Relaxed point defects in MgSb2O6 (P42/mnm)

Each is one defect in a periodic cell, named by the atoms that it adds and removes. Nearby atoms may have rearranged, and its site needn't be the most stable one. Unless it was free, the lattice is the bulk crystal's, which may come from another functional.

O in place of one Sb atom (Mg10O61Sb19, charge -2, atomic moments summing to 0.9 μB), loosely relaxed in r2SCAN:
90
Lattice="-4.6674 0 -9.2643 -4.6674 -9.3349 0 -9.3349 4.6674 0" pbc="T T T"
O -12.527 -3.229 -9.258
O -10.763 -1.44 -9.256
Mg -14.011 -0.002 -9.262
O -15.459 -1.446 -9.227
Mg -9.359 -9.279 -9.144
O -10.367 -8.404 -7.76
O -13.06 3.596 -7.842
Sb -11.615 -7.045 -7.723
O -13.046 -5.611 -7.672
O -8.386 -5.539 -7.697
O -14.844 -3.737 -7.702
O -10.219 -3.695 -7.677
Sb -16.365 -2.392 -7.663
Sb -11.652 -2.328 -7.699
Sb -6.956 -2.306 -7.739
O -13.054 -0.923 -7.686
O -8.358 -0.903 -7.662
O -10.256 0.904 -7.681
O -14.879 0.979 -7.685
Sb -11.66 2.319 -7.737
O -7.837 -7.913 -6.228
O -10.772 -5.995 -6.223
Sb -13.99 -4.681 -6.2
Sb -9.315 -4.676 -6.202
O -12.565 -3.258 -6.214
O -7.878 -3.22 -6.233
O -15.369 -1.352 -6.233
O -10.721 -1.391 -6.217
Sb -13.981 0.001 -6.186
Sb -9.31 0.025 -6.179
O -12.546 1.354 -6.225
O -7.988 1.464 -6.198
O -10.729 3.238 -6.224
O -6.029 -1.432 -6.079
O -4.741 -0.646 -5.913
O -4.06 -1.106 -4.752
Mg -11.654 -6.991 -4.65
Mg -7.029 -7.032 -4.681
Mg -11.653 2.302 -4.677
O -13.114 -5.553 -4.621
O -8.426 -5.517 -4.627
O -14.849 -3.762 -4.637
O -5.539 -3.774 -4.624
O -10.181 -3.735 -4.645
Mg -7.022 -2.364 -4.574
Mg -11.655 -2.329 -4.624
O -13.089 -0.884 -4.621
O -8.453 -0.896 -4.62
O -10.232 0.872 -4.618
O -5.615 1.002 -4.478
O -7.889 -7.963 -3.061
O -6.073 -6.077 -3.063
Sb -13.997 -4.654 -3.073
Sb -9.346 -4.655 -3.085
Sb -4.669 -4.678 -3.083
O -3.265 -3.25 -3.071
Sb -9.335 0.004 -3.068
Sb -4.764 0.089 -3.116
O -10.793 3.292 -3.087
O -10.798 -6.002 -3.031
O -12.565 -3.258 -3.029
O -7.923 -3.264 -3.015
O -10.74 -1.405 -3.026
O -6.12 -1.401 -3.014
O -7.974 1.435 -3.031
O -3.79 -0.917 -1.663
O -5.58 -8.396 -1.595
Sb -7.004 -7.004 -1.566
O -8.418 -5.595 -1.633
O -3.726 -5.575 -1.595
O -10.229 -3.717 -1.579
O -5.571 -3.724 -1.599
Sb -2.361 -2.308 -1.585
O -8.434 -0.94 -1.578
O -10.288 0.936 -1.595
O -5.613 0.949 -1.563
Sb -7.018 2.348 -1.556
O -8.451 3.735 -1.577
Sb -11.656 -2.33 -1.523
Sb -6.994 -2.328 -1.536
O -6.156 -6.043 -0.055
O -3.294 1.506 -0.055
O -10.745 -6.131 -0.029
Mg -9.296 -4.701 -0.003
Mg -4.668 -4.663 -0.004
O -12.549 -3.226 -0.021
O -3.223 -3.191 -0.012
O -1.465 -1.418 -0.043
Mg -4.654 0.023 -0.019
O -7.843 1.373 -0.04

O in place of one Sb atom (Mg10O61Sb19, charge -4, atomic moments summing to 0.9 μB), loosely relaxed in r2SCAN:
90
Lattice="-4.6674 0 -9.2643 -4.6674 -9.3349 0 -9.3349 4.6674 0" pbc="T T T"
O -7.897 -3.197 -9.246
O -15.462 -1.454 -9.234
Mg -4.704 0.033 -9.135
O -13.002 3.641 -7.961
O -10.328 -8.314 -7.799
Sb -11.632 -7.033 -7.729
O -13.037 -5.584 -7.683
O -8.437 -5.578 -7.72
O -14.861 -3.743 -7.702
O -10.286 -3.728 -7.695
Sb -16.383 -2.387 -7.669
Sb -11.673 -2.329 -7.717
Sb -6.967 -2.277 -7.679
O -13.07 -0.936 -7.692
O -8.486 -0.925 -7.716
O -14.909 0.92 -7.718
O -10.304 0.92 -7.678
Sb -11.706 2.369 -7.741
O -7.84 -7.868 -6.216
O -10.81 -5.994 -6.209
Sb -13.997 -4.688 -6.199
Sb -9.348 -4.698 -6.207
O -12.593 -3.253 -6.219
O -7.983 -3.306 -6.239
O -6.183 -1.454 -6.226
O -10.753 -1.404 -6.222
O -15.371 -1.349 -6.23
Sb -14.002 0.036 -6.206
Sb -9.327 0.015 -6.21
O -12.538 1.342 -6.212
O -8.01 1.466 -6.216
O -10.67 3.203 -6.218
O -3.936 -0.733 -5.699
Mg -7.032 -7.019 -4.669
Mg -6.997 -2.292 -4.676
Mg -11.613 2.288 -4.65
O -13.099 -5.544 -4.621
O -8.466 -5.548 -4.622
O -14.867 -3.779 -4.626
O -10.238 -3.764 -4.637
O -5.538 -3.752 -4.622
Mg -11.675 -2.327 -4.635
O -13.108 -0.881 -4.636
O -8.495 -0.894 -4.622
O -10.242 0.863 -4.632
Mg -6.978 2.304 -4.643
O -5.639 0.965 -4.483
O -3.678 -1.011 -4.357
O -6.071 -6.064 -3.069
Sb -13.995 -4.667 -3.066
Sb -9.358 -4.654 -3.096
Sb -4.667 -4.668 -3.094
O -7.936 -3.255 -3.065
Sb -9.357 0.015 -3.075
Sb -4.775 0.111 -3.118
O -7.908 -7.903 -3.034
O -10.795 -6.016 -3.021
O -3.228 -3.301 -3.033
O -12.587 -3.243 -3.037
O -10.766 -1.401 -3.035
O -6.123 -1.408 -3.03
O -7.998 1.446 -3.02
O -10.707 3.229 -3.033
O -5.587 -8.39 -1.599
Sb -7.009 -6.985 -1.564
O -8.404 -5.551 -1.637
O -3.751 -5.585 -1.593
O -10.242 -3.71 -1.591
O -5.579 -3.721 -1.61
Sb -7.013 -2.332 -1.574
O -8.459 -0.954 -1.598
O -3.791 -0.905 -1.626
O -10.304 0.914 -1.583
O -5.633 0.936 -1.555
O -8.415 3.767 -1.58
Sb -11.672 -2.326 -1.529
Sb -2.377 -2.299 -1.549
Sb -7.022 2.349 -1.537
O -10.679 -6.175 -0.052
O -6.183 -6.006 -0.071
O -7.832 1.337 -0.057
O -3.311 1.522 -0.059
Mg -9.313 -4.699 -0.011
Mg -4.676 -4.648 -0.007
O -12.555 -3.219 -0.034
O -7.89 -3.222 -0.021
O -6.129 -1.446 -0.018
O -1.486 -1.416 -0.044
Mg -9.346 -0.003 -0.005
Mg -4.692 0.035 -0.019

Mg in place of one O atom (Mg11O59Sb20, charge +2), loosely relaxed in r2SCAN:
90
Lattice="-4.6674 0 -9.2643 -4.6674 -9.3349 0 -9.3349 4.6674 0" pbc="T T T"
O -6.141 -1.472 -9.258
O -15.533 -1.543 -9.193
Sb -11.669 -7.032 -7.755
Sb -11.687 2.299 -7.766
O -10.248 -8.427 -7.689
O -13.034 -5.599 -7.742
O -8.43 -5.53 -7.677
O -14.923 -3.833 -7.69
O -10.398 -3.761 -7.677
Sb -16.488 -2.491 -7.669
Sb -7.092 -2.354 -7.735
Sb -11.75 -2.311 -7.723
O -13.111 -0.876 -7.667
O -8.422 -0.903 -7.692
O -15.035 0.897 -7.704
O -10.299 0.895 -7.703
O -13.044 3.78 -7.698
O -10.763 -6.108 -6.258
Sb -14.016 -4.799 -6.267
O -10.746 -1.412 -6.275
O -7.946 1.409 -6.252
O -12.672 1.477 -6.26
O -10.739 3.162 -6.26
Sb -9.399 -4.662 -6.227
O -8.013 -3.235 -6.23
O -6.119 -1.469 -6.235
Sb -4.75 -0.105 -6.221
Sb -9.354 0.012 -6.21
Sb -14.06 0.096 -6.223
O -12.736 -3.181 -6.124
O -15.282 -1.495 -6.056
Mg -7.255 -7.02 -4.656
O -13.132 -5.583 -4.669
O -8.509 -5.564 -4.679
O -15.044 -3.931 -4.687
Mg -14.002 -2.345 -4.661
O -3.751 -0.855 -4.669
O -10.275 0.86 -4.65
O -5.518 0.9 -4.679
Mg -11.689 2.308 -4.661
Mg -6.999 2.317 -4.666
O -10.26 -3.822 -4.647
O -5.6 -3.747 -4.63
Mg -11.396 -2.259 -4.637
Mg -7.085 -2.343 -4.634
O -8.503 -0.894 -4.644
O -13.022 -0.731 -4.629
O -5.973 -6.175 -3.167
O -12.756 -3.18 -3.185
O -7.977 -7.925 -3.06
O -10.745 -6.121 -3.065
Sb -14.031 -4.79 -3.085
Sb -9.369 -4.689 -3.095
Sb -4.697 -4.555 -3.056
O -3.32 -3.18 -3.052
O -6.098 -1.433 -3.066
Sb -9.362 0.019 -3.085
Sb -4.693 -0.029 -3.087
O -7.954 1.411 -3.08
O -10.752 3.18 -3.064
O -7.991 -3.253 -3.048
O -10.746 -1.418 -2.997
O -5.643 -8.484 -1.653
Sb -6.996 -7.033 -1.589
O -8.363 -5.585 -1.641
O -3.769 -5.548 -1.624
O -10.363 -3.789 -1.645
O -5.693 -3.769 -1.583
Sb -7.066 -2.318 -1.556
O -8.441 -0.901 -1.601
O -3.743 -0.911 -1.607
O -10.322 0.9 -1.595
O -5.628 0.883 -1.613
Sb -7.011 2.295 -1.578
O -8.401 3.724 -1.613
Sb -11.734 -2.333 -1.55
Sb -2.362 -2.337 -1.547
Mg -9.368 -4.675 -0.052
O -12.67 -3.255 -0.103
O -10.782 -6.154 -0.038
O -6.087 -6.169 -0.05
Mg -4.717 -4.672 -0.004
O -7.982 -3.186 -0.006
O -3.305 -3.207 -0.027
O -6.158 -1.458 -0.01
Mg -9.428 -0.057 -0.009
Mg -4.696 -0.018 -0.019
Mg -0.039 -0.037 -0.039
O -7.948 1.441 -0.031
O -3.226 1.423 -0.038

Mg in place of one O atom (Mg11O59Sb20, charge +4), loosely relaxed in r2SCAN:
90
Lattice="-4.6674 0 -9.2643 -4.6674 -9.3349 0 -9.3349 4.6674 0" pbc="T T T"
Mg -5.057 -0.147 -9.256
O -10.807 -6.078 -9.246
Mg -13.672 -4.713 -9.248
O -7.853 1.436 -9.247
O -12.904 3.959 -7.833
O -10.179 -8.356 -7.699
Sb -11.659 -6.991 -7.687
O -15.095 -3.758 -7.707
O -10.311 -3.734 -7.662
Sb -7.074 -2.421 -7.706
Sb -11.668 -2.277 -7.743
O -13.119 -0.889 -7.695
O -8.382 -0.932 -7.683
O -15.054 0.755 -7.686
O -10.237 0.918 -7.691
Sb -11.597 2.313 -7.695
O -13.068 -5.578 -7.615
O -8.424 -5.559 -7.631
Sb -16.319 -2.153 -7.389
O -12.693 -3.196 -6.295
O -5.985 -1.471 -6.325
O -10.749 -1.376 -6.256
O -12.647 1.532 -6.259
O -10.739 -6.078 -6.211
O -7.985 -3.241 -6.183
Sb -9.302 0.001 -6.2
Sb -4.662 -0.004 -6.192
Sb -13.961 0.069 -6.173
O -7.894 1.402 -6.232
O -10.731 3.271 -6.221
O -7.949 -7.885 -6.122
Sb -14.011 -4.659 -6.147
Sb -9.411 -4.624 -6.147
O -15.308 -1.406 -6.007
Mg -11.721 -2.319 -4.768
O -5.584 -3.731 -4.663
O -3.738 -0.871 -4.661
O -10.194 0.928 -4.668
Mg -11.654 -6.993 -4.639
O -13.09 -5.524 -4.6
O -8.465 -5.525 -4.631
O -14.93 -3.813 -4.597
O -10.299 -3.776 -4.601
Mg -7.007 -2.299 -4.646
O -13.085 -0.805 -4.628
O -8.378 -0.817 -4.645
O -5.557 0.863 -4.638
Mg -11.629 2.365 -4.616
Mg -7.03 -7.007 -4.502
O -10.646 -1.394 -3.268
Sb -13.994 -4.671 -3.051
Sb -9.342 -4.652 -3.087
Sb -4.738 -4.61 -3.117
O -12.64 -3.196 -3.137
O -3.292 -3.243 -3.089
O -6.078 -1.394 -3.064
Sb -4.644 -0.021 -3.094
Sb -9.293 0.07 -3.123
O -7.913 -7.945 -2.986
O -10.731 -6.068 -3.034
O -6.069 -6.072 -3.013
O -8.002 -3.204 -3.024
O -7.987 1.538 -3.008
O -10.645 3.193 -2.94
Sb -11.648 -2.142 -1.879
O -8.399 -5.574 -1.62
O -3.752 -5.548 -1.633
O -10.429 -3.748 -1.553
O -5.632 -3.724 -1.605
Sb -2.404 -2.424 -1.56
Sb -7.004 -2.28 -1.577
O -8.45 -0.89 -1.601
O -3.719 -0.942 -1.603
O -10.38 0.757 -1.596
O -5.582 0.897 -1.596
Sb -6.926 2.304 -1.57
O -5.521 -8.36 -1.548
Sb -6.994 -6.991 -1.532
O -12.903 -5.371 -1.423
O -10.649 -6.117 -0.001
Mg -4.737 -4.643 0
Mg -11.625 -4.466 -0.001
O -3.304 -3.273 0
O -7.913 -3.132 -0.021
O -11.27 -1.955 0
O -1.464 -1.655 -0.002
O -6.117 -1.406 -0.024
Mg -4.63 -0.022 -0.013
Mg -9.264 0.1 -0.014
O -7.865 1.534 -0.001

Mg in place of one O atom (Mg11O59Sb20, charge +3, atomic moments summing to 0.7 μB), loosely relaxed in r2SCAN:
90
Lattice="-4.6674 0 -9.2643 -4.6674 -9.3349 0 -9.3349 4.6674 0" pbc="T T T"
O -6.144 -1.483 -9.24
Sb -16.34 -2.356 -7.765
Sb -7.131 -2.389 -7.753
Sb -11.671 2.324 -7.757
Sb -11.672 -7.034 -7.744
O -13.047 -5.593 -7.74
O -8.425 -5.591 -7.658
O -14.965 -3.827 -7.672
O -10.391 -3.779 -7.684
Sb -11.746 -2.317 -7.732
O -13.128 -0.887 -7.663
O -8.427 -0.912 -7.693
O -15.061 0.864 -7.709
O -10.306 0.898 -7.701
O -10.203 -8.411 -7.634
O -13.016 3.845 -7.643
O -10.748 -1.418 -6.288
O -7.941 1.4 -6.252
O -12.69 1.511 -6.267
O -10.783 -6.101 -6.249
Sb -14.009 -4.803 -6.249
Sb -9.418 -4.677 -6.217
O -8.034 -3.268 -6.24
O -6.168 -1.546 -6.227
Sb -4.838 -0.2 -6.192
Sb -9.359 0.011 -6.214
Sb -14.051 0.113 -6.228
O -10.725 3.163 -6.247
O -12.744 -3.182 -6.133
O -15.319 -1.513 -6.089
O -13.129 -5.579 -4.653
O -8.518 -5.578 -4.679
O -15.046 -3.928 -4.685
Mg -13.998 -2.35 -4.662
Mg -11.391 -2.262 -4.656
O -8.5 -0.892 -4.652
O -3.754 -0.849 -4.674
O -13.032 -0.73 -4.65
O -10.276 0.861 -4.658
O -5.512 0.894 -4.687
Mg -11.684 2.31 -4.657
Mg -7.005 2.314 -4.658
Mg -7.247 -7.005 -4.611
O -10.263 -3.83 -4.64
O -5.621 -3.771 -4.641
Mg -7.126 -2.378 -4.627
O -5.969 -6.18 -3.167
O -12.754 -3.179 -3.198
O -10.739 -6.129 -3.063
Sb -14.033 -4.791 -3.072
Sb -9.371 -4.698 -3.088
Sb -4.702 -4.552 -3.061
O -3.324 -3.18 -3.057
O -6.093 -1.445 -3.077
Sb -9.356 0.026 -3.094
Sb -4.696 -0.032 -3.072
O -7.957 1.425 -3.077
O -10.761 3.193 -3.061
O -7.973 -7.937 -3.046
O -8.002 -3.259 -3.04
O -10.74 -1.413 -3.025
O -5.623 -8.472 -1.633
Sb -6.994 -7.038 -1.579
O -8.36 -5.592 -1.636
O -3.77 -5.555 -1.635
O -10.369 -3.79 -1.646
O -5.705 -3.779 -1.587
Sb -11.73 -2.331 -1.601
Sb -7.068 -2.317 -1.559
Sb -2.36 -2.338 -1.55
O -8.422 -0.884 -1.613
O -3.747 -0.918 -1.597
O -10.314 0.913 -1.607
O -5.636 0.882 -1.605
Sb -7.012 2.304 -1.576
O -8.391 3.746 -1.597
Mg -9.363 -4.679 -0.054
O -12.62 -3.21 -0.081
O -6.083 -6.182 -0.035
O -10.781 -6.139 -0.034
Mg -4.73 -4.688 -0.014
O -7.992 -3.183 -0.005
O -3.315 -3.235 -0.046
O -10.799 -1.482 -0.022
O -6.158 -1.462 -0.012
Mg -9.378 -0.005 -0.029
Mg -4.7 -0.018 -0.015
Mg -0.015 -0.012 -0.012
O -3.215 1.411 -0.023
O -7.954 1.478 -0.013

Mg in place of one O atom (Mg11O59Sb20, charge +1, atomic moments summing to 0.8 μB), loosely relaxed in r2SCAN:
90
Lattice="-4.6674 0 -9.2643 -4.6674 -9.3349 0 -9.3349 4.6674 0" pbc="T T T"
O -15.522 -1.537 -9.225
O -10.306 -8.446 -7.754
Sb -11.658 -7.043 -7.768
Sb -11.7 2.306 -7.775
O -13.056 3.722 -7.761
O -13.019 -5.605 -7.743
O -8.44 -5.497 -7.697
O -14.893 -3.845 -7.702
O -10.409 -3.753 -7.675
Sb -16.478 -2.479 -7.698
Sb -11.755 -2.306 -7.719
Sb -7.058 -2.319 -7.717
O -13.115 -0.879 -7.666
O -8.422 -0.891 -7.688
O -15.027 0.899 -7.696
O -10.305 0.9 -7.702
O -10.746 -6.118 -6.261
Sb -14.014 -4.809 -6.273
O -10.745 -1.404 -6.275
O -7.962 1.429 -6.253
O -12.65 1.459 -6.254
O -10.749 3.165 -6.256
Sb -9.39 -4.655 -6.238
O -8.002 -3.217 -6.223
O -6.079 -1.431 -6.242
Sb -9.354 0.027 -6.208
Sb -4.669 -0.02 -6.199
Sb -14.051 0.104 -6.21
O -12.733 -3.18 -6.12
O -15.251 -1.471 -6.025
Mg -7.266 -7.042 -4.685
O -13.128 -5.584 -4.671
O -8.505 -5.566 -4.689
O -15.042 -3.935 -4.691
O -10.259 -3.822 -4.657
Mg -14.004 -2.344 -4.664
Mg -6.995 2.304 -4.664
O -5.586 -3.731 -4.617
Mg -11.4 -2.258 -4.646
Mg -7.055 -2.307 -4.638
O -8.505 -0.885 -4.642
O -3.794 -0.94 -4.573
O -13.011 -0.732 -4.613
O -5.616 0.846 -4.581
O -10.28 0.865 -4.645
Mg -11.704 2.311 -4.648
O -5.973 -6.175 -3.17
O -12.756 -3.183 -3.196
O -7.983 -7.927 -3.067
O -10.75 -6.112 -3.068
Sb -14.032 -4.796 -3.088
Sb -9.367 -4.69 -3.107
Sb -4.699 -4.559 -3.05
O -7.993 -3.254 -3.06
Sb -9.367 0.023 -3.081
Sb -4.709 -0.047 -3.074
O -7.979 1.426 -3.069
O -10.743 3.168 -3.051
O -3.307 -3.204 -3.029
O -6.118 -1.451 -3.028
O -10.745 -1.421 -3.012
O -5.645 -8.487 -1.661
O -8.362 -5.577 -1.656
O -10.355 -3.786 -1.655
Sb -7.004 -7.036 -1.603
O -3.768 -5.55 -1.622
O -5.698 -3.773 -1.578
Sb -11.732 -2.334 -1.567
Sb -7.08 -2.328 -1.552
O -8.457 -0.911 -1.599
O -3.748 -0.916 -1.583
O -10.331 0.892 -1.588
O -5.632 0.878 -1.598
Sb -7.005 2.291 -1.581
O -8.391 3.728 -1.617
Sb -2.369 -2.338 -1.533
O -6.102 -6.152 -0.073
Mg -9.361 -4.692 -0.058
O -12.667 -3.253 -0.134
O -3.252 1.444 -0.057
O -10.763 -6.168 -0.05
Mg -4.719 -4.659 -0.004
O -7.987 -3.193 -0.003
O -3.298 -3.194 0
O -6.167 -1.461 -0.007
O -1.461 -1.473 -0.005
Mg -9.426 -0.051 -0.007
Mg -4.702 -0.014 -0.013
O -7.932 1.416 -0.047
Mg -9.37 4.628 -0.038

Mg in place of one Sb atom (Mg11O60Sb19, charge -3), loosely relaxed in r2SCAN:
90
Lattice="-4.6674 0 -9.2643 -4.6674 -9.3349 0 -9.3349 4.6674 0" pbc="T T T"
Mg -9.333 -4.661 -9.263
Mg -14.011 -0.002 -9.263
O -7.895 -3.207 -9.238
O -15.451 -1.462 -9.235
Mg -4.662 -0.007 -9.173
O -10.288 -8.377 -7.727
Sb -11.619 -7.05 -7.72
O -13.032 -5.602 -7.677
O -8.412 -5.583 -7.696
O -14.87 -3.751 -7.682
O -10.272 -3.737 -7.683
Sb -16.357 -2.38 -7.668
Sb -11.671 -2.334 -7.714
Sb -6.981 -2.29 -7.68
O -13.073 -0.936 -7.682
O -8.465 -0.918 -7.694
O -14.928 0.91 -7.693
O -10.301 0.932 -7.686
Sb -11.714 2.377 -7.72
O -13.043 3.706 -7.723
O -7.873 -7.902 -6.227
O -10.769 -6.036 -6.217
Sb -13.983 -4.701 -6.185
Sb -9.335 -4.688 -6.196
O -12.584 -3.265 -6.219
O -7.962 -3.281 -6.227
O -15.376 -1.386 -6.221
O -10.756 -1.405 -6.22
O -6.13 -1.439 -6.233
Sb -14.002 0.019 -6.193
Sb -9.354 0.029 -6.202
Mg -4.667 -0.003 -6.182
O -12.567 1.367 -6.215
O -7.977 1.442 -6.219
O -10.692 3.222 -6.216
Mg -7.019 -7.046 -4.659
Mg -6.982 -2.291 -4.665
O -13.083 -5.566 -4.616
O -8.445 -5.554 -4.627
O -14.848 -3.79 -4.62
O -10.226 -3.779 -4.633
O -5.555 -3.781 -4.621
Mg -11.67 -2.336 -4.629
O -13.107 -0.886 -4.63
O -8.491 -0.883 -4.632
O -3.754 -0.923 -4.565
O -10.259 0.892 -4.629
O -5.584 0.917 -4.565
Mg -6.956 2.284 -4.634
Mg -11.712 2.381 -4.628
Sb -4.667 0.001 -3.183
O -6.059 -6.081 -3.056
Sb -13.98 -4.688 -3.058
Sb -9.335 -4.667 -3.086
Sb -4.666 -4.672 -3.081
O -7.933 -3.257 -3.059
Sb -9.36 0.018 -3.081
O -7.894 -7.915 -3.029
O -10.762 -6.042 -3.032
O -12.577 -3.261 -3.03
O -3.243 -3.293 -3.021
O -10.756 -1.41 -3.033
O -6.108 -1.423 -3.03
O -7.971 1.429 -3.032
O -10.707 3.23 -3.02
O -5.567 -8.411 -1.582
Sb -6.994 -7.007 -1.562
O -8.393 -5.574 -1.611
O -3.741 -5.597 -1.584
O -10.239 -3.729 -1.586
O -5.592 -3.743 -1.593
Sb -7.008 -2.33 -1.569
O -8.443 -0.938 -1.597
O -3.763 -0.923 -1.597
O -10.294 0.911 -1.579
O -5.591 0.909 -1.618
Sb -6.98 2.311 -1.555
O -8.385 3.739 -1.57
Sb -11.664 -2.339 -1.53
Sb -2.361 -2.313 -1.538
O -10.73 -6.149 -0.026
O -6.137 -6.073 -0.036
Mg -9.312 -4.697 0
O -12.543 -3.234 -0.012
O -7.888 -3.223 -0.013
O -6.127 -1.445 -0.008
O -1.453 -1.44 -0.017
Mg -4.686 0.023 -0.031
O -7.862 1.398 -0.03
O -3.261 1.48 -0.029

Mg in place of one Sb atom (Mg11O60Sb19, charge -2, atomic moments summing to 0.8 μB), loosely relaxed in r2SCAN:
90
Lattice="-4.6674 0 -9.2643 -4.6674 -9.3349 0 -9.3349 4.6674 0" pbc="T T T"
Mg -14.007 0 -9.263
O -7.891 -3.213 -9.246
O -15.45 -1.455 -9.245
Mg -4.663 -0.007 -9.186
O -10.288 -8.379 -7.719
Sb -11.634 -7.037 -7.722
O -13.044 -5.6 -7.677
O -8.414 -5.591 -7.686
O -14.889 -3.749 -7.676
O -10.269 -3.74 -7.681
Sb -16.347 -2.365 -7.684
Sb -11.67 -2.335 -7.713
Sb -6.991 -2.306 -7.687
O -13.074 -0.933 -7.68
O -8.449 -0.921 -7.684
O -14.924 0.921 -7.683
O -10.291 0.931 -7.682
Sb -11.701 2.367 -7.72
O -13.045 3.709 -7.716
O -7.888 -7.91 -6.232
O -10.764 -6.047 -6.219
Sb -13.985 -4.695 -6.185
Sb -9.338 -4.681 -6.192
O -12.586 -3.265 -6.22
O -7.953 -3.28 -6.227
O -15.385 -1.389 -6.225
O -10.754 -1.406 -6.222
O -6.115 -1.427 -6.234
Sb -13.998 0.013 -6.189
Sb -9.353 0.023 -6.196
Mg -4.666 -0.003 -6.196
O -12.571 1.376 -6.217
O -7.964 1.432 -6.22
O -10.704 3.231 -6.216
Mg -7.011 -7.033 -4.655
Mg -6.989 -2.305 -4.658
O -13.092 -5.562 -4.618
O -8.449 -5.559 -4.631
O -14.859 -3.788 -4.624
O -10.226 -3.778 -4.633
O -5.552 -3.777 -4.627
Mg -11.67 -2.336 -4.63
O -13.109 -0.888 -4.63
O -8.478 -0.884 -4.634
O -3.761 -0.914 -4.571
O -10.249 0.89 -4.628
O -5.574 0.906 -4.573
Mg -6.97 2.298 -4.636
Mg -11.699 2.366 -4.631
O -6.066 -6.079 -3.053
Sb -13.986 -4.682 -3.06
Sb -9.336 -4.667 -3.087
Sb -4.667 -4.671 -3.083
O -7.929 -3.26 -3.055
Sb -9.353 0.012 -3.08
Sb -4.665 -0.003 -3.14
O -7.904 -7.921 -3.039
O -10.756 -6.054 -3.037
O -12.582 -3.262 -3.034
O -3.248 -3.283 -3.027
O -10.753 -1.409 -3.036
O -6.098 -1.417 -3.038
O -7.956 1.42 -3.037
O -10.718 3.24 -3.027
O -5.577 -8.41 -1.584
Sb -6.996 -7.005 -1.56
O -8.399 -5.581 -1.61
O -3.742 -5.596 -1.587
O -10.243 -3.733 -1.589
O -5.591 -3.74 -1.595
Sb -7.008 -2.333 -1.566
O -8.433 -0.936 -1.597
O -3.757 -0.926 -1.589
O -10.282 0.915 -1.582
O -5.591 0.913 -1.61
Sb -6.986 2.318 -1.554
O -8.393 3.738 -1.574
Sb -11.665 -2.338 -1.537
Sb -2.351 -2.32 -1.544
O -10.738 -6.143 -0.023
O -6.134 -6.077 -0.03
Mg -9.318 -4.691 0
Mg -4.666 -4.663 0.001
O -12.546 -3.231 -0.009
O -7.889 -3.224 -0.009
O -6.123 -1.447 -0.008
O -1.454 -1.443 -0.01
Mg -4.683 0.018 -0.019
O -7.864 1.405 -0.024
O -3.255 1.473 -0.025

Sb in place of one O atom (Mg10O59Sb21, charge +1), loosely relaxed in r2SCAN:
90
Lattice="-4.6674 0 -9.2643 -4.6674 -9.3349 0 -9.3349 4.6674 0" pbc="T T T"
O -12.668 -3.19 -9.252
Mg -9.346 -0.007 -9.254
O -13.078 3.621 -7.88
Sb -11.63 -7.073 -7.754
Sb -16.42 -2.411 -7.774
O -5.653 0.849 -7.815
Sb -11.665 2.286 -7.788
O -12.981 -5.629 -7.721
O -8.45 -5.435 -7.693
O -14.866 -3.864 -7.702
O -10.445 -3.735 -7.68
Sb -11.773 -2.279 -7.711
Sb -7.061 -2.327 -7.73
O -8.422 -0.903 -7.683
O -13.072 -0.82 -7.686
O -10.266 0.902 -7.684
O -14.99 0.953 -7.715
Sb -13.985 -4.81 -6.274
Sb -9.416 -4.608 -6.257
O -10.746 -1.403 -6.258
Sb -4.635 -0.141 -6.317
O -10.758 3.186 -6.266
O -10.685 -6.155 -6.242
O -8.011 -3.206 -6.221
O -6.108 -1.444 -6.226
Sb -9.338 0.01 -6.193
Sb -14.029 0.14 -6.218
O -7.911 1.388 -6.226
O -12.625 1.484 -6.243
O -12.757 -3.155 -6.122
O -15.221 -1.381 -6.136
Sb -7.876 -7.464 -4.877
O -13.087 -5.6 -4.678
O -14.996 -4.008 -4.673
O -10.27 -3.806 -4.653
Mg -14.219 -2.279 -4.667
Mg -11.499 -2.266 -4.658
O -8.516 -5.53 -4.648
O -5.567 -3.691 -4.615
Mg -7.077 -2.34 -4.636
O -8.49 -0.893 -4.635
O -13.05 -0.752 -4.61
O -10.253 0.88 -4.646
Mg -11.683 2.325 -4.634
Mg -6.974 2.298 -4.646
O -3.809 -0.974 -4.478
O -5.403 1.038 -4.452
O -12.765 -3.169 -3.216
O -5.984 -6.122 -3.123
Sb -13.991 -4.799 -3.09
Sb -9.396 -4.648 -3.063
Sb -4.696 -4.538 -3.054
O -8 -3.254 -3.05
O -10.751 -1.415 -3.05
Sb -9.361 0.017 -3.085
O -7.936 1.393 -3.073
O -10.761 -6.075 -3.044
O -3.271 -3.224 -3.026
O -6.189 -1.448 -3.036
Sb -4.753 -0.135 -2.999
O -10.724 3.176 -3.039
O -7.991 -7.985 -2.904
O -5.623 -8.47 -1.68
Sb -6.947 -6.986 -1.569
O -8.363 -5.571 -1.649
O -3.773 -5.523 -1.622
O -10.354 -3.755 -1.626
O -5.692 -3.739 -1.577
Sb -11.746 -2.305 -1.603
O -8.473 -0.922 -1.599
O -10.299 0.905 -1.594
O -5.631 0.856 -1.559
Sb -6.991 2.278 -1.576
O -8.381 3.706 -1.619
Sb -7.104 -2.334 -1.529
Sb -2.348 -2.345 -1.536
O -3.776 -0.974 -1.535
O -12.658 -3.235 -0.194
O -10.731 -6.186 -0.055
O -7.884 1.375 -0.056
O -3.234 1.468 -0.058
Mg -9.359 4.644 -0.085
O -6.075 -6.124 -0.034
Mg -9.342 -4.713 -0.037
Mg -4.717 -4.63 -0.005
O -3.28 -3.208 -0.006
O -10.836 -1.484 -0.028
O -6.172 -1.457 -0.006
O -1.472 -1.459 -0.013
Mg -9.406 -0.024 -0.015
